Relaxed point defects in SrSiO3 (P-1)

Each is one defect in a periodic cell, named by the atoms that it adds and removes. Nearby atoms may have rearranged, and its site needn't be the most stable one. Unless it was free, the lattice is the bulk crystal's, which may come from another functional.

One interstitial O atom (O55Si18Sr18), relaxed in r2SCAN with the lattice free:
91
Lattice="-8.7146 -6.7916 -0.0166 -5.8449 3.2378 9.0934 -18.0105 9.9787 9.1016" pbc="T T T"
O -9.486 -6.312 1.22
O -9.408 -2.443 2.367
O -5.541 1.465 2.361
Si -10.485 -3.608 2.637
Si -6.979 0.803 2.673
Sr -14.038 -2.965 3.07
Sr -4.139 -0.515 3.142
Sr -11.081 -0.514 3.153
O -7.958 1.931 3.415
O -11.625 -3.012 3.599
O -6.774 -0.5 3.581
O -16.89 -0.576 5.437
O -9.952 -0.64 5.433
O -14.812 -3.026 5.509
O -12.986 3.658 5.49
O -11.781 1.251 5.644
O -4.679 1.503 5.63
Sr -8.7 3.663 5.91
Sr -7.57 -0.697 6.024
Sr -14.475 -0.649 6.009
Si -18.039 -0.023 6.412
Si -11.069 -0.042 6.417
Si -12.761 2.36 6.402
Si -5.828 2.462 6.407
O -12.154 -1.193 6.702
O -14.182 1.675 6.738
O -7.214 1.686 6.661
O -10.367 5.573 6.701
O -17.447 0.618 7.816
O -10.461 0.598 7.821
O -11.968 2.714 7.822
O -15.513 7.627 7.827
O -19.129 2.614 7.876
O -5.094 2.789 7.867
O -22.218 4.022 8.316
O -15.288 4.071 8.323
O -8.281 4.055 8.322
O -14.853 -1.04 8.576
O -20.059 5.699 8.59
O -13.097 5.696 8.569
Si -18.364 1.521 8.899
Si -11.331 1.571 8.888
Si -16.536 8.434 8.932
Sr -17.705 4.784 9.044
Sr -12.433 -1.807 9.088
Sr -21.852 1.505 9.105
Sr -14.909 1.519 9.12
Sr -10.681 4.888 9.07
Sr -20.053 8.273 9.099
Si -15.991 -1.937 9.258
Si -21.204 4.807 9.265
Si -14.257 4.845 9.27
O -19.467 0.624 9.634
O -12.489 0.736 9.612
O -17.634 7.489 9.603
O -17.33 2.335 9.81
O -10.287 2.355 9.809
O -24.252 2.445 9.861
O -16.918 -1.015 10.32
O -20.539 3.677 10.326
O -13.617 3.701 10.337
O -22.122 5.731 10.33
O -15.142 5.807 10.332
O -22.204 0.832 11.461
O -25.327 4.723 11.489
O -18.34 4.7 11.457
O -20.436 7.551 11.453
Si -21.514 6.387 11.72
Si -14.552 6.446 11.741
Si -26.744 4.005 11.771
Si -19.767 4.011 11.764
Sr -18.084 7.057 12.129
Sr -25.093 7.052 12.232
Sr -23.876 2.768 12.261
O -27.781 5.08 12.513
O -20.776 5.112 12.511
O -19.556 2.7 12.657
O -22.655 6.971 12.682
O -15.689 7.02 12.72
O -17.812 9.476 12.667
O -25.97 6.852 14.607
O -21.018 9.394 14.588
O -24.663 4.48 14.75
Sr -28.546 6.81 15.016
Sr -21.434 6.798 14.952
Sr -18.535 9.292 15.11
Si -25.702 5.553 15.501
O -23.486 8.039 15.466
Si -21.959 10.242 15.535
O -27.119 4.83 15.783
O -23.222 9.332 16.122
